Relaxed structures: Fm-3m Ca(111) on Fm-3m HfO2(111)

3 cells of Ca(111) on 4 of HfO2(111), with [11-2] along [10-1]; the film is strained by +4.7% and +4.7% in the plane and −1.5% along its normal. The learned potential PET-MAD placed the film on the substrate, for up to three pairs of terminations. DFT then relaxed up to 6 Å on each side of the interface, with the rest of the substrate held and the rest of the film rigid, and the same atoms of each slab alone.

The interface (Ca12Hf28O56), relaxed in r2SCAN+rVV10:
96
Lattice="7.1247 0 0 -3.5624 6.1702 0 0 0 44.8" pbc="T T F"
O 0.002 2.056 7.071
O 3.564 2.056 7.071
O -1.779 5.141 7.071
O 1.783 5.141 7.071
Hf 1.778 3.079 7.869
Hf 5.341 3.079 7.869
Hf -0.003 6.164 7.869
Hf 3.559 6.164 7.869
O 1.782 1.027 8.602
O 5.344 1.027 8.602
O 0.001 4.112 8.602
O 3.563 4.112 8.602
O 1.781 3.083 10.003
O 5.344 3.083 10.003
O 0 6.168 10.003
O 3.562 6.168 10.003
Hf 1.775 1.026 10.745
Hf 5.337 1.026 10.745
Hf -0.006 4.111 10.745
Hf 3.556 4.111 10.745
O 0 2.055 11.473
O 3.562 2.055 11.473
O -1.782 5.14 11.473
O 1.781 5.14 11.473
O 1.781 1.028 12.941
O 5.343 1.028 12.941
O 0 4.114 12.941
O 3.562 4.114 12.941
Hf 0 2.057 13.668
Hf 3.562 2.057 13.668
Hf -1.781 5.142 13.668
Hf 1.781 5.142 13.668
O 0 0 14.395
O 3.562 0 14.395
O -1.781 3.085 14.395
O 1.781 3.085 14.395
O 0 2.057 15.849
O 3.562 2.057 15.849
O -1.781 5.142 15.849
O 1.781 5.142 15.849
Hf 0 0 16.576
Hf 3.562 0 16.576
Hf -1.781 3.085 16.576
Hf 1.781 3.085 16.576
O 1.781 1.028 17.304
O 5.343 1.028 17.304
O 0 4.114 17.304
O 3.562 4.114 17.304
O 0 0 18.758
O 3.562 0 18.758
O -1.781 3.085 18.758
O 1.781 3.085 18.758
Hf 1.781 1.028 19.485
Hf 5.343 1.028 19.485
Hf 0 4.114 19.485
Hf 3.562 4.114 19.485
O 0 2.057 20.212
O 3.562 2.057 20.212
O -1.781 5.142 20.212
O 1.781 5.142 20.212
O 3.571 4.12 21.595
O 1.675 1.074 21.719
O 5.443 1.082 21.703
O -0.011 3.998 21.721
Hf 3.557 2.04 22.413
Hf -0.006 2.051 22.372
Hf -1.771 5.145 22.424
Hf 1.767 5.148 22.411
O 3.57 0.005 22.782
O 5.196 3.141 23.236
O 1.923 3.169 23.218
O 3.549 6.014 23.243
O 0.017 2.07 24.451
O 3.512 1.843 24.698
O -1.578 5.228 24.656
O 1.582 5.225 24.695
Hf 7.09 0.007 25.298
Hf -1.755 3.111 25.29
Hf 1.779 3.06 25.277
Hf 3.554 0.001 25.667
O 3.575 4.122 25.914
O 1.521 1.058 26.296
O 5.515 1.19 26.262
O 0.028 3.86 26.304
Ca 1.538 0.483 28.512
Ca 5.007 1.484 28.5
Ca 0.575 4.157 28.51
Ca 3.55 4.09 31.256
Ca -0.013 2.027 31.663
Ca -0.006 6.138 31.732
Ca 2.357 2.01 34.717
Ca -1.205 4.067 34.717
Ca 2.357 6.124 34.717
Ca 4.73 2.013 37.8
Ca 1.167 4.07 37.8
Ca -2.395 6.127 37.8

The strained slab of Fm-3m Ca(111) alone (Ca12), relaxed in r2SCAN+rVV10:
12
Lattice="7.1247 0 0 -3.5624 6.1702 0 0 0 22.4" pbc="T T F"
Ca 4.72 1.581 6.555
Ca 1.157 3.637 6.556
Ca -2.405 5.695 6.556
Ca -0.03 1.58 9.617
Ca 3.534 3.635 9.62
Ca -0.029 5.692 9.619
Ca 2.343 1.575 12.762
Ca -1.219 3.632 12.762
Ca 2.343 5.689 12.762
Ca 4.715 1.578 15.845
Ca 1.153 3.635 15.845
Ca -2.409 5.692 15.845
